Relaxed surfaces of Sr5Cr2N6 (C2/c)

Miller indices refer to the conventional cell with roughly a = 10.3 Å, b = 6.6 Å, c = 13.6 Å, beta = 101.5°. A slab's termination, or an adsorbate's site, needn't be the most stable one. Unless it was free, the lattice is the bulk crystal's, which may come from another functional.

A (11-1) slab with C added as an adsorbate (1 C, 8 Cr, 24 N and 20 Sr atoms, net moment 1.4 μB), relaxed in RPBE with the first 37 atoms held:
53
Lattice="6.1679 0 0 0.3245 14.0629 0 0 0 26.3539" pbc="T T F"
Sr 2.685 3.7 6.227
N 0.948 2.082 7.071
Sr 5.045 0.378 7.473
Sr 1.63 7.281 7.609
N 3.817 5.684 7.99
N 5.366 8.414 8.233
Sr 5.599 3.749 8.284
Sr 0.364 10.734 8.332
Cr 1.819 1.593 8.449
N 3.426 2.356 8.491
N 2.21 13.795 8.629
Cr 4.84 6.748 8.913
N 2.643 9.701 9.142
N 0.254 5.959 9.427
Cr 4.195 8.979 9.596
N 0.696 1.946 9.988
Sr 2.397 4.582 10.011
Sr 3.51 12.074 10.015
N 5.749 13.336 9.954
Cr 0.825 0.082 10.091
N 3.836 7.339 10.425
N 5.185 10.054 10.592
Sr 1.225 8.315 10.918
Sr 4.049 1.329 11.064
N 2.039 13.664 11.601
Sr 5.229 5.598 11.805
Sr 6.406 11.786 12.049
N 3.427 3.72 12.253
Sr 1.093 1.992 12.79
Sr 4.241 9.069 12.936
N 0.281 7.33 13.262
N 1.631 10.045 13.429
Cr 4.317 3.24 13.763
Sr 1.957 5.31 13.839
Sr 3.069 12.802 13.843
N 4.446 1.375 13.866
N 5.885 4.048 13.9
Cr 1.355 8.386 14.21
N 5.201 11.356 14.422
N 2.906 7.67 14.688
Cr 0.65 10.726 14.902
N 3.291 3.612 15.242
N 1.694 1.007 15.352
Cr 3.313 1.74 15.403
Sr 5.006 6.44 15.538
Sr 6.019 13.653 15.529
C 0.294 8.959 15.786
N 1.675 11.788 15.858
Sr 3.558 9.908 16.303
Sr 0.096 2.883 16.398
N 5.707 8.551 16.716
N 4.169 1.213 16.776
Sr 2.717 13.672 17.581

A (11-1) slab (8 Cr, 24 N and 20 Sr atoms, net moment 1.9 μB), relaxed in RPBE with the first 37 atoms held:
52
Lattice="6.1679 0 0 0.3245 14.0629 0 0 0 26.3539" pbc="T T F"
Sr 2.685 3.7 6.227
N 0.948 2.082 7.071
Sr 5.045 0.378 7.473
Sr 1.63 7.281 7.609
N 3.817 5.684 7.99
N 5.366 8.414 8.233
Sr 5.599 3.749 8.284
Sr 0.364 10.734 8.332
Cr 1.819 1.593 8.449
N 3.426 2.356 8.491
N 2.21 13.795 8.629
Cr 4.84 6.748 8.913
N 2.643 9.701 9.142
N 0.254 5.959 9.427
Cr 4.195 8.979 9.596
N 0.696 1.946 9.988
Sr 2.397 4.582 10.011
Sr 3.51 12.074 10.015
N 5.749 13.336 9.954
Cr 0.825 0.082 10.091
N 3.836 7.339 10.425
N 5.185 10.054 10.592
Sr 1.225 8.315 10.918
Sr 4.049 1.329 11.064
N 2.039 13.664 11.601
Sr 5.229 5.598 11.805
Sr 6.406 11.786 12.049
N 3.427 3.72 12.253
Sr 1.093 1.992 12.79
Sr 4.241 9.069 12.936
N 0.281 7.33 13.262
N 1.631 10.045 13.429
Cr 4.317 3.24 13.763
Sr 1.957 5.31 13.839
Sr 3.069 12.802 13.843
N 4.446 1.375 13.866
N 5.885 4.048 13.9
Cr 1.3 8.408 14.266
N 5.221 11.425 14.417
N 2.847 7.688 14.715
Cr 0.628 10.637 14.94
N 3.244 3.583 15.225
N 1.715 0.962 15.374
Cr 3.324 1.727 15.407
Sr 5.121 6.655 15.518
N 6.287 8.971 15.627
Sr 6.035 13.636 15.566
N 1.648 11.699 15.864
Sr 3.846 10.104 16.25
Sr 0.109 2.936 16.366
N 4.199 1.239 16.783
Sr 2.787 13.679 17.622

A (11-1) slab (8 Cr, 24 N and 20 Sr atoms), relaxed in r2SCAN:
52
Lattice="6.0731 0 0 0.3324 13.8727 0 0 0 26.1882" pbc="T T F"
Sr 2.848 3.75 7.555
N 1.067 2.217 8.372
Sr 5.304 0.37 8.651
Sr 1.625 7.129 8.951
N 3.771 5.519 9.381
N 5.277 8.217 9.501
Sr 0.344 10.442 9.472
N 3.601 2.199 9.631
Sr 5.621 3.696 9.646
Cr 1.955 1.596 9.659
N 2.056 13.657 9.734
Cr 4.773 6.617 10.27
N 2.545 9.467 10.292
N 0.302 5.851 10.83
Cr 4.091 8.831 10.795
Sr 3.49 11.935 10.836
N 5.701 13.34 11.205
Cr 0.89 0.164 11.333
N 1.076 2.045 11.29
Sr 2.355 4.412 11.27
N 5.08 9.998 11.686
N 3.849 7.299 11.796
Sr 3.937 1.283 12.196
Sr 1.194 8.128 12.168
N 2.168 13.37 12.667
Sr 5.174 5.486 13.115
Sr 0.303 11.607 13.076
N 3.309 3.723 13.524
Sr 1.207 1.937 13.996
Sr 4.283 8.965 14.023
N 1.628 9.794 14.395
N 0.397 7.095 14.505
N 4.069 1.175 14.901
Cr 4.254 3.057 14.859
Sr 3.121 12.681 14.921
N 5.849 3.753 14.986
Sr 1.986 5.157 15.355
Cr 1.386 8.261 15.396
N 5.175 11.242 15.361
N 2.931 7.625 15.9
Cr 0.704 10.476 15.921
Cr 3.189 1.624 16.532
N 3.421 3.435 16.458
Sr 5.929 13.397 16.545
N 1.543 1.021 16.56
Sr 5.132 6.651 16.719
N 6.272 8.876 16.691
N 1.705 11.574 16.811
Sr 3.851 9.964 17.24
Sr 5.913 2.851 17.541
N 4.077 1.002 17.819
Sr 2.628 13.343 18.636

A (100) slab (12 Cr, 36 N and 30 Sr atoms, net moment 1 μB), relaxed in r2SCAN:
78
Lattice="6.5143 0 0 0 13.5267 0 0 0 30.4766" pbc="T T F"
Sr 1.308 4.652 7.31
Sr 0.744 13.254 8.252
Sr 5.116 6.743 8.513
N 3.312 4.96 8.579
N 2.946 12.111 8.646
Sr 2.589 9.642 8.912
Sr 3.792 2.503 9.036
N 0.522 8.343 9.404
N 6.015 1.564 9.49
N 0.693 5.461 9.848
Cr 3.861 12.288 10.046
Cr 2.575 5.349 10.068
N 5.831 12.308 10.13
Cr 1.045 7.183 10.505
Cr 5.471 0.474 10.682
N 2.928 7.089 10.664
N 3.629 0.455 10.865
Sr 5.835 9.933 10.92
Sr 0.577 3.157 11.048
N 3.427 10.913 11.189
N 2.979 4.133 11.284
Sr 1.573 12.681 12.009
N 0.359 7.517 12.086
Sr 4.836 5.938 12.171
N 6.136 0.849 12.255
Sr 2.498 9.08 12.583
Sr 3.981 2.337 12.746
N 0.291 10.69 13.334
Sr 4.685 12.286 13.338
N 6.201 3.9 13.367
Sr 1.753 5.554 13.427
N 3.584 7.369 14.227
Sr 5.96 8.383 14.265
N 2.919 0.592 14.362
Sr 0.558 1.612 14.387
Cr 0.89 11.102 14.934
Cr 5.626 4.322 14.978
N 3.703 4.428 14.984
N 2.775 11.222 14.954
N 6.066 6.072 15.488
Cr 4.143 6.178 15.499
N 0.49 12.813 15.529
Cr 2.368 12.929 15.545
Sr 2.7 8.892 16.087
N 0.335 9.908 16.123
Sr 3.811 2.122 16.218
N 6.186 3.132 16.248
Sr 1.498 4.948 17.058
N 3.566 6.6 17.109
Sr 5.081 11.736 17.131
N 2.965 13.337 17.145
Sr 5.789 8.166 17.733
Sr 0.757 1.418 17.891
N 3.63 9.653 18.225
Sr 4.93 4.565 18.316
N 2.894 2.98 18.39
Sr 1.676 11.339 18.458
N 0.273 6.368 19.193
N 6.342 13.11 19.288
Sr 2.674 7.346 19.429
Sr 3.932 0.567 19.559
N 6.139 10.047 19.616
N 0.327 3.41 19.814
Cr 4.297 10.028 19.797
Cr 2.21 3.316 19.972
Cr 0.68 5.149 20.411
N 3.94 11.72 20.353
Cr 5.907 11.743 20.43
N 2.565 5.038 20.625
N 3.751 8.937 20.987
N 2.734 2.156 21.074
Sr 5.972 7.992 21.439
Sr 0.666 0.862 21.568
N 0.302 11.921 21.832
N 6.458 5.539 21.901
Sr 4.652 3.758 21.967
Sr 2.502 10.771 22.223
Sr 1.948 5.854 23.166

A (100) slab (12 Cr, 36 N and 30 Sr atoms, net moment 1.1 μB), relaxed in r2SCAN:
78
Lattice="6.5143 0 0 0 13.5267 0 0 0 30.4766" pbc="T T F"
Sr 1.338 4.643 7.293
Sr 0.786 13.256 8.28
Sr 5.153 6.73 8.478
N 3.334 4.968 8.563
N 2.995 12.082 8.653
Sr 2.597 9.605 8.901
Sr 3.808 2.53 9.06
N 0.514 8.354 9.404
N 6.021 1.549 9.502
N 0.69 5.468 9.849
Cr 2.586 5.364 10.052
Cr 3.877 12.256 10.065
N 5.835 12.295 10.13
Cr 1.047 7.184 10.501
Cr 5.473 0.459 10.689
N 2.928 7.106 10.665
N 3.634 0.427 10.871
Sr 5.849 9.91 10.939
Sr 0.586 3.167 11.036
N 3.444 10.922 11.191
N 3 4.117 11.269
Sr 1.584 12.693 12.047
Sr 4.847 5.935 12.136
N 0.367 7.526 12.096
N 6.14 0.836 12.259
Sr 2.5 9.05 12.577
Sr 3.983 2.352 12.745
N 0.311 10.682 13.333
N 6.211 3.905 13.373
Sr 1.768 5.545 13.402
Sr 4.704 12.295 13.363
N 3.587 7.364 14.225
Sr 5.968 8.368 14.269
N 2.918 0.591 14.36
Sr 0.559 1.626 14.387
Cr 0.898 11.097 14.937
Cr 5.628 4.326 14.98
N 3.705 4.424 14.978
N 2.785 11.229 14.98
N 6.059 6.072 15.513
Cr 4.139 6.173 15.498
N 0.481 12.811 15.514
Cr 2.359 12.938 15.546
Sr 2.698 8.88 16.081
N 0.334 9.908 16.13
Sr 3.804 2.134 16.219
N 6.184 3.133 16.253
Sr 1.49 4.954 17.063
N 3.553 6.599 17.104
Sr 5.057 11.726 17.102
N 2.943 13.346 17.149
Sr 5.784 8.146 17.733
Sr 0.752 1.442 17.894
N 3.624 9.666 18.216
Sr 4.923 4.571 18.331
N 2.88 2.973 18.389
Sr 1.658 11.321 18.413
N 0.248 6.372 19.216
N 6.323 13.099 19.288
Sr 2.659 7.338 19.43
Sr 3.914 0.583 19.542
N 6.13 10.068 19.609
N 0.318 3.392 19.847
Cr 4.291 10.04 19.784
Cr 2.205 3.315 19.987
Cr 0.672 5.138 20.439
N 3.932 11.727 20.351
Cr 5.888 11.769 20.411
N 2.567 5.033 20.637
N 3.742 8.945 20.965
N 2.753 2.15 21.083
Sr 5.947 7.971 21.423
Sr 0.669 0.884 21.575
N 0.252 11.94 21.825
N 6.447 5.539 21.93
Sr 4.631 3.776 21.961
Sr 2.456 10.755 22.196
Sr 1.95 5.94 23.159

A (001) slab (8 Cr, 24 N and 20 Sr atoms), relaxed in r2SCAN:
52
Lattice="6.5143 0 0 0 10.2516 0 0 0 28.6621" pbc="T T F"
Sr 5.169 7.67 7.683
Sr 6.064 1.717 8.048
Sr 2.843 3.961 8.219
N 3.793 1.782 9.213
N 0.543 3.694 9.293
N 3.777 8.994 9.278
N 0.022 6.615 9.516
Cr 4.267 0.231 9.951
Cr 0.824 5.204 10.131
N 6.162 0.359 10.157
Sr 1.395 8.603 10.246
N 2.714 5.356 10.258
Sr 1.726 1.942 11.044
Sr 4.585 7.151 11.038
Sr 5.061 3.279 11.159
N 3.781 0.314 11.751
Cr 5.641 0.108 11.928
N 0.478 4.944 11.957
Cr 2.37 5.114 12.05
N 6.109 8.836 12.596
N 2.982 3.614 12.768
N 6.258 1.531 12.923
N 2.955 6.498 13.02
Sr 0.55 6.828 13.763
Sr 3.883 1.607 13.961
Sr 0.752 3.399 14.235
Sr 4.009 8.38 14.422
Sr 0.626 10.171 14.697
Sr 3.808 4.951 14.894
N 6.213 5.281 15.638
N 3.001 10.248 15.734
N 6.24 8.164 15.889
N 2.851 2.943 16.061
Cr 5.627 6.665 16.607
Cr 2.384 1.419 16.73
N 3.735 6.835 16.7
N 0.524 1.213 16.906
Sr 1.804 8.5 17.498
Sr 1.328 4.628 17.619
Sr 4.983 9.837 17.613
Sr 4.652 3.176 18.411
N 5.971 6.423 18.399
N 2.905 1.168 18.5
Cr 4.081 6.575 18.526
Cr 1.01 1.297 18.706
N 3.279 5.164 19.141
N 0.52 2.785 19.38
N 3.8 8.085 19.364
N 0.536 9.998 19.445
Sr 6.1 7.819 20.438
Sr 2.807 10.062 20.609
Sr 1.911 4.109 20.974

A (111) slab (12 Cr, 36 N and 30 Sr atoms), relaxed in r2SCAN with the first 28 atoms held:
78
Lattice="6.0731 0 0 1.2468 14.9617 0 0 0 30.1341" pbc="T T F"
N 3.857 3.056 12.574
N 2.548 6.815 12.687
Sr 2.412 0.846 13.299
Sr 2.407 12.032 13.456
Sr 1.677 4.474 13.605
Sr 0.902 8.65 13.652
N 5.669 10.883 13.732
N 0.302 2.153 13.872
Cr 4.829 3.118 14.041
N 4.642 13.681 14.296
N 3.1 9.531 14.5
N 5.219 4.857 14.616
Sr 3.793 7.002 14.864
Cr 5.568 12.264 14.993
Cr 4.664 10.024 15.141
Sr 5.192 0.324 15.27
N 3.766 2.47 15.518
N 7.132 12.757 15.634
N 5.589 8.607 15.838
Cr 4.156 4.208 16.093
N 2.61 5.174 16.262
N 4.562 11.405 16.402
Sr 1.235 2.853 16.529
Sr 3.257 13.638 16.482
Sr 1.751 10.256 16.678
Sr 6.573 6.48 16.835
N 0.364 0.511 17.447
N 5.128 4.27 17.56
Sr 7.139 14.337 7.945
N 1.05 5.583 8.049
Sr 5.831 3.499 8.235
Sr 4.477 11.566 8.387
Sr 4.937 7.011 8.515
N 3.768 4.776 9.059
N 3.068 13.417 9.067
Cr 2.202 5.619 9.244
N 0.864 1.144 9.599
Sr 1.348 9.514 9.592
N 6.624 12.119 9.62
N 2.681 7.337 9.899
Sr 2.667 2.797 10.299
Cr 2.072 12.518 10.337
Cr 3.001 14.773 10.285
N 1.326 4.964 10.838
N 2.979 11.125 10.883
N 3.247 0.273 10.952
Cr 1.597 6.733 11.248
N 6.188 7.668 11.312
Sr 5.46 1.187 11.611
Sr 4.683 5.381 11.609
N 1.963 13.895 11.619
Sr 5.27 12.782 11.738
Sr 4.024 9.017 11.797
Sr 6.208 13.271 18.337
Sr 4.961 9.506 18.397
Sr 4.302 1.945 18.526
Sr 3.525 6.139 18.523
N 2.196 8.393 18.516
N 4.044 14.621 18.821
Cr 1.315 0.593 18.886
N 5.739 7.053 19.183
N 1.587 2.362 19.296
N 1.18 11.163 19.251
Sr 6.319 4.529 19.835
Cr 1.158 7.514 19.85
Cr 2.086 9.769 19.798
N 1.478 14.951 20.235
N 2.048 6.182 20.535
N 3.607 10.168 20.514
Sr 2.812 12.774 20.542
Cr 0.711 1.707 20.89
N 5.218 2.55 21.076
N 1.091 8.871 21.068
Sr 4.05 0.314 21.62
Sr 5.754 10.721 21.749
Sr 3.155 3.827 21.899
N 1.863 1.742 22.084
Sr 3.092 7.951 22.192

A (11-2) slab (12 Cr, 36 N and 30 Sr atoms), relaxed in r2SCAN:
78
Lattice="6.0731 0 0 2.9118 16.3536 0 0 0 28.0474" pbc="T T F"
Sr 5.324 5.542 7.795
Sr 2.866 13.915 7.854
Sr 4.188 10.256 8.138
N 6.226 3.048 8.257
N 7.852 11.686 8.43
N 5.442 0.231 8.464
Cr 0.61 1.428 8.535
N 5.095 13.128 8.808
Sr 5.995 15.6 8.77
Sr 3.878 2.532 8.979
N 6.313 9.099 9.127
N 3.402 5.043 9.334
Cr 6.637 12.616 9.49
Sr 1.965 7.261 9.618
Cr 7.333 10.345 9.616
N 1.671 1.247 9.936
N 7.597 13.978 10.063
N 2.874 9.663 10.298
N 5.862 5.999 10.411
Sr 1.132 3.819 10.46
Cr 4.306 5.24 10.762
N 6.431 11.45 10.9
Sr 3.687 12.254 10.881
Sr 2.841 15.904 10.919
Sr 4.889 8.36 11.163
N 4.556 3.595 11.552
N 3.359 6.154 12.115
Sr 2.723 0.961 12.358
Sr 7.74 10.004 12.569
Sr 6.767 13.633 12.563
N 4.323 14.791 12.785
Cr 3.462 4.413 12.867
N 1.917 3.609 13.045
Sr 6.589 5.876 13.217
N 4.885 0.028 13.273
N 2.931 12.1 13.395
Sr 5.747 2.438 13.497
N 5.947 8.404 13.577
Cr 3.908 13.441 14.022
Cr 3.243 15.768 14.038
N 4.382 4.44 14.449
Sr 4.582 10.418 14.514
N 1.323 0.758 14.652
Sr 3.711 6.965 14.733
N 5.434 12.828 14.818
N 2.332 9.255 14.967
Cr 6.861 8.435 15.147
N 2.836 14.42 15.285
Sr 2.584 2.838 15.443
Sr 6.458 15.566 15.475
Sr 7.6 11.885 15.677
N 6.987 6.71 15.924
N 5.793 9.269 16.472
Sr 5.41 4.478 16.829
Sr 0.559 0.601 17.136
N 3.894 1.423 17.145
Sr 4.304 13.319 17.137
Cr 5.999 7.611 17.243
Sr 3.092 9.032 17.512
N 4.432 6.86 17.563
N 1.361 3.198 17.713
N 5.655 15.228 18.017
N 2.52 11.619 18.131
Sr 2.24 5.598 18.257
Cr 2.982 2.541 18.417
Cr 3.689 0.26 18.555
N 6.872 7.761 18.703
N 3.985 3.814 18.908
Sr 6.46 10.267 19.11
N 8.149 16.146 19.236
Sr 7.24 13.627 19.365
Cr 3.65 11.369 19.474
N 4.974 12.471 19.464
N 2.465 1.198 19.604
N 4.051 9.732 19.746
Sr 6.11 2.566 19.863
Sr 4.895 7.222 20.129
Sr 4.295 15.373 20.244

A (11-2) slab (12 Cr, 36 N and 30 Sr atoms), relaxed in r2SCAN:
78
Lattice="6.0731 0 0 2.9118 16.3536 0 0 0 28.0474" pbc="T T F"
Sr 5.385 5.539 7.845
Sr 2.863 13.911 7.844
Sr 4.202 10.305 8.168
N 6.232 3.069 8.26
N 7.862 11.67 8.416
N 5.435 0.25 8.457
Cr 0.609 1.44 8.527
N 5.094 13.102 8.785
Sr 5.989 15.593 8.766
Sr 3.878 2.533 8.976
N 6.329 9.064 9.106
N 3.423 5.052 9.319
Cr 6.638 12.598 9.471
Cr 7.339 10.323 9.599
Sr 1.985 7.248 9.707
N 1.663 1.249 9.93
N 7.592 13.966 10.043
N 2.879 9.655 10.299
N 5.872 5.991 10.425
Sr 1.136 3.804 10.487
Cr 4.311 5.237 10.765
N 6.421 11.427 10.874
Sr 3.687 12.27 10.894
Sr 8.896 15.916 10.91
Sr 4.903 8.366 11.175
N 4.544 3.59 11.554
N 3.342 6.148 12.097
Sr 2.72 0.962 12.358
Sr 7.735 10.008 12.572
Sr 6.769 13.637 12.551
N 4.302 14.786 12.751
Cr 3.457 4.417 12.871
N 1.914 3.606 13.053
N 4.881 0.027 13.27
Sr 6.594 5.876 13.257
N 2.918 12.097 13.38
Sr 5.74 2.436 13.512
N 5.941 8.403 13.573
Cr 3.907 13.438 14
Cr 3.246 15.765 14.025
N 4.374 4.447 14.45
Sr 4.574 10.414 14.512
N 1.324 0.752 14.644
Sr 3.719 6.973 14.766
N 5.433 12.822 14.755
N 2.328 9.244 14.969
Cr 6.857 8.433 15.152
N 2.851 14.417 15.274
Sr 2.579 2.842 15.451
Sr 6.457 15.567 15.475
Sr 7.593 11.887 15.667
N 6.973 6.702 15.927
N 5.772 9.261 16.469
Sr 5.412 4.483 16.848
Sr 0.554 0.581 17.131
Sr 4.331 13.288 17.115
N 3.893 1.422 17.15
Cr 6.004 7.614 17.258
Sr 3.105 9.044 17.536
N 4.442 6.86 17.598
N 1.362 3.194 17.725
N 5.634 15.236 17.981
N 2.578 11.6 18.093
Sr 2.256 5.601 18.314
Cr 2.976 2.527 18.425
Cr 3.677 0.252 18.553
N 6.89 7.797 18.704
N 3.985 3.787 18.918
Sr 6.437 10.315 19.051
N 8.132 16.101 19.24
Sr 7.237 13.61 19.259
Cr 3.632 11.408 19.496
N 2.453 1.18 19.608
N 4.88 12.597 19.568
N 4.081 9.778 19.764
Sr 6.113 2.546 19.856
Sr 4.928 7.307 20.176
Sr 4.291 15.294 20.181

A (010) slab (16 Cr, 48 N and 40 Sr atoms, net moment 4 μB), relaxed in r2SCAN:
104
Lattice="10.2516 0 0 -2.6622 13.2621 0 0 0 28.23" pbc="T T F"
Sr 8.043 6.799 7.825
Sr -1.914 13.239 7.854
Sr 6.277 2.727 8.539
Sr 2.856 3.865 8.488
Sr -0.47 3.611 8.581
Cr 1.095 7.338 8.714
Cr 5.127 12.461 8.753
Sr 4.799 9.228 8.95
N 6.634 11.631 8.927
N -0.364 8.244 8.951
N 2.51 8.223 9.032
Sr 1.454 10.558 9.131
N 3.742 11.534 9.115
N 1.078 5.663 9.229
N 7.77 0.838 9.317
N 1.22 1.96 9.525
N 7.769 4.745 9.523
N 4.127 1.799 9.652
N 4.846 4.807 9.718
N 6.55 7.47 9.731
N -0.303 12.451 9.674
Sr 8.237 9.955 9.892
Cr 2.679 1.018 10.114
Cr 6.276 5.623 10.16
Sr 9.655 0.149 10.926
Sr -0.765 6.534 10.941
Sr 3.032 6.625 10.935
Sr 3.197 13.235 10.944
Cr -0.15 12.291 11.509
Cr 6.397 7.61 11.558
Sr 4.45 3.288 11.795
Sr 7.878 3.691 11.925
N 2.626 0.809 12.022
Sr 1.067 2.924 11.955
N 4.96 8.455 12.049
N 1.265 11.385 11.966
N 6.366 5.833 12.075
N -1.629 11.569 12.13
N 7.866 8.357 12.166
N 6.288 1.923 12.903
N 2.632 4.715 12.911
N 1.286 7.442 12.889
Sr -0.274 9.481 12.925
Sr 6.49 10.444 12.895
N 4.957 12.472 12.901
N 9.299 1.739 12.973
N -0.38 4.889 12.968
Sr 3.112 9.923 13.051
Cr 7.757 0.985 13.441
Cr 1.148 5.655 13.433
Sr 4.381 0.064 14.009
Sr 4.506 6.546 14.006
Sr 8.176 6.695 14.221
Sr -1.951 13.177 14.224
Cr 1.3 7.616 14.789
Cr 4.943 12.286 14.797
Sr 9.569 3.292 15.179
N 7.743 0.811 15.341
Sr 6.183 2.85 15.305
Sr 2.696 3.813 15.335
N 1.162 5.84 15.329
N 2.842 8.371 15.257
N -0.168 8.554 15.327
N 6.427 11.346 15.319
N 3.415 11.52 15.262
N 4.071 1.726 16.064
N 4.827 4.938 16.1
N 1.166 1.824 16.181
N 6.42 7.44 16.208
N -0.091 12.464 16.155
N 7.722 4.754 16.264
Sr 4.862 9.555 16.275
Sr 1.421 10.322 16.305
Sr 8.244 9.919 16.435
Cr 2.602 0.979 16.672
Cr 6.307 5.66 16.721
Sr -0.597 6.604 17.286
Sr 3.198 6.78 17.304
Sr 3.029 13.165 17.289
Sr 6.827 13.256 17.295
Cr 6.473 7.65 18.116
Cr -0.181 12.254 18.07
Sr 4.443 3.324 18.338
N 2.755 0.839 18.499
N -1.611 11.438 18.512
N 6.154 5.82 18.556
N 7.922 8.43 18.578
N 5.014 8.591 18.705
N 1.312 11.377 18.707
N 1.314 7.469 18.913
N 4.872 12.294 19.001
Sr 7.911 3.927 19.099
N -0.053 4.903 19.115
N 8.967 1.592 19.198
N 6.093 1.612 19.279
Sr 1.005 2.597 19.28
N 2.84 5 19.303
Cr 7.552 0.707 19.516
Cr 1.332 5.83 19.477
Sr 3.325 10.242 19.649
Sr -0.18 9.358 19.691
Sr 6.65 10.497 19.742
Sr 4.248 0.168 20.405
Sr 4.543 6.608 20.376

A (112) slab (12 Cr, 36 N and 30 Sr atoms, net moment 0.5 μB), relaxed in r2SCAN with the first 30 atoms held:
78
Lattice="6.0731 0 0 -1.3326 18.1726 0 0 0 27.4888" pbc="T T F"
N 0.393 17.253 11.624
Sr 3.481 2.993 11.712
Sr 3.257 10.799 11.764
N -1.06 14.711 11.853
Sr 0.299 1.08 12.438
N 2.176 5.123 12.389
Sr 4.987 6.304 12.431
N 5.679 3.614 12.766
Sr 2.481 14.809 12.929
Cr -0.67 16.232 12.873
N 1.61 12.307 13.186
Sr 0.165 9.983 13.292
N 3.856 17.117 13.295
Cr 1.17 3.918 13.515
N 1.149 7.667 13.682
N 2.096 2.365 13.806
Cr 2.074 6.115 13.974
Sr 3.08 0.049 14.197
N 4.128 11.088 14.194
N 0.301 15.898 14.303
Cr 2.582 11.973 14.616
Sr -0.57 13.396 14.56
N 3.638 6.418 14.723
Sr 4.331 3.729 15.058
N 1.069 4.91 15.1
Sr 2.945 8.952 15.05
N 2.972 13.494 15.636
Sr 4.728 17.407 15.725
Sr -0.237 7.04 15.776
N 1.519 10.952 15.865
Sr 0.858 7.219 7.475
Sr 3.513 10.02 7.858
Sr 3.776 4.95 8.038
N 3.479 0.291 8.434
Sr 1.007 0.281 8.598
N -0.489 8.85 8.556
N 3.071 7.397 8.768
Cr 3.992 1.749 9.016
Sr 3.676 14.045 9.235
N 2.8 2.987 9.279
N -0.971 16.078 9.302
N 5.554 6.135 9.649
Cr 4.617 7.617 9.559
N 4.712 11.286 9.831
Sr 0.563 3.878 10.144
Cr -0.474 9.815 10.103
N 5.301 1.605 10.167
N 1.57 14.901 10.359
Sr 2.871 17.215 10.482
Cr 0.027 15.729 10.627
N 1.039 10.074 10.841
Sr 0.445 12.7 10.927
Sr 1.77 7.502 11.007
N 4.57 8.614 11.169
N 4.736 1.417 16.326
Sr 1.486 2.539 16.478
Sr 1.462 15.507 16.566
N 0.856 18.134 16.681
Cr 1.882 12.476 16.861
Sr 5.11 10.994 17.006
N 0.339 13.302 17.126
Sr 2.691 6.155 17.341
N 4.019 8.427 17.321
Cr 3.717 0.217 17.402
N 3.276 16.913 17.656
Cr 4.711 2.416 17.934
N 3.77 3.904 17.853
N 0.463 7.071 18.207
N 2.879 12.127 18.187
Sr 4.303 14.163 18.238
Cr 5.328 8.293 18.47
N 0.2 2.641 18.716
Sr 2.231 9.748 18.885
N 3.766 1.175 18.95
N -0.244 9.752 19.06
Sr 5.577 5.099 19.428
Sr 5.914 0.009 19.527
Sr 2.396 2.826 20

A (112) slab (12 Cr, 36 N and 30 Sr atoms), relaxed in r2SCAN with the first 30 atoms held:
78
Lattice="6.0731 0 0 -1.3326 18.1726 0 0 0 27.4888" pbc="T T F"
N 0.393 17.253 11.624
Sr 3.481 2.993 11.712
Sr 3.257 10.799 11.764
N -1.06 14.711 11.853
Sr 0.299 1.08 12.438
N 2.176 5.123 12.389
Sr 4.987 6.304 12.431
N 5.679 3.614 12.766
Sr 2.481 14.809 12.929
Cr -0.67 16.232 12.873
N 1.61 12.307 13.186
Sr 0.165 9.983 13.292
N 3.856 17.117 13.295
Cr 1.17 3.918 13.515
N 1.149 7.667 13.682
N 2.096 2.365 13.806
Cr 2.074 6.115 13.974
Sr 3.08 0.049 14.197
N 4.128 11.088 14.194
N 0.301 15.898 14.303
Cr 2.582 11.973 14.616
Sr -0.57 13.396 14.56
N 3.638 6.418 14.723
Sr 4.331 3.729 15.058
N 1.069 4.91 15.1
Sr 2.945 8.952 15.05
N 2.972 13.494 15.636
Sr 4.728 17.407 15.725
Sr -0.237 7.04 15.776
N 1.519 10.952 15.865
Sr 0.853 7.207 7.492
Sr 3.468 10.026 7.901
Sr 3.759 4.938 8.051
N 3.485 0.284 8.432
N -0.504 8.853 8.548
Sr 1.012 0.282 8.605
N 3.057 7.389 8.766
Cr 3.992 1.744 9.015
Sr 3.68 14.041 9.242
N 2.789 2.97 9.282
N -0.969 16.077 9.302
N 5.55 6.127 9.634
Cr 4.611 7.615 9.554
N 4.71 11.288 9.833
Sr 0.558 3.878 10.147
Cr -0.476 9.813 10.098
N 5.298 1.605 10.169
N 1.572 14.902 10.361
Sr 2.874 17.212 10.483
Cr 0.029 15.728 10.627
N 1.043 10.071 10.831
Sr 0.447 12.697 10.924
Sr 1.769 7.502 11.009
N 4.568 8.612 11.165
N 4.749 1.42 16.324
Sr 1.475 2.529 16.48
Sr 1.464 15.508 16.565
N 0.869 18.133 16.656
Cr 1.883 12.477 16.861
Sr 5.111 10.993 17.006
N 0.34 13.303 17.128
Sr 2.686 6.154 17.341
N 4.021 8.427 17.319
Cr 3.72 0.219 17.391
N 3.275 16.916 17.657
Cr 4.707 2.418 17.935
N 3.769 3.906 17.853
N 0.457 7.064 18.206
N 2.88 12.127 18.187
Sr 4.305 14.164 18.246
Cr 5.326 8.288 18.474
N 0.187 2.643 18.723
N 3.747 1.181 18.939
Sr 2.231 9.75 18.884
N -0.242 9.748 19.058
Sr 5.559 5.095 19.436
Sr 5.846 0.005 19.59
Sr 2.391 2.826 19.997
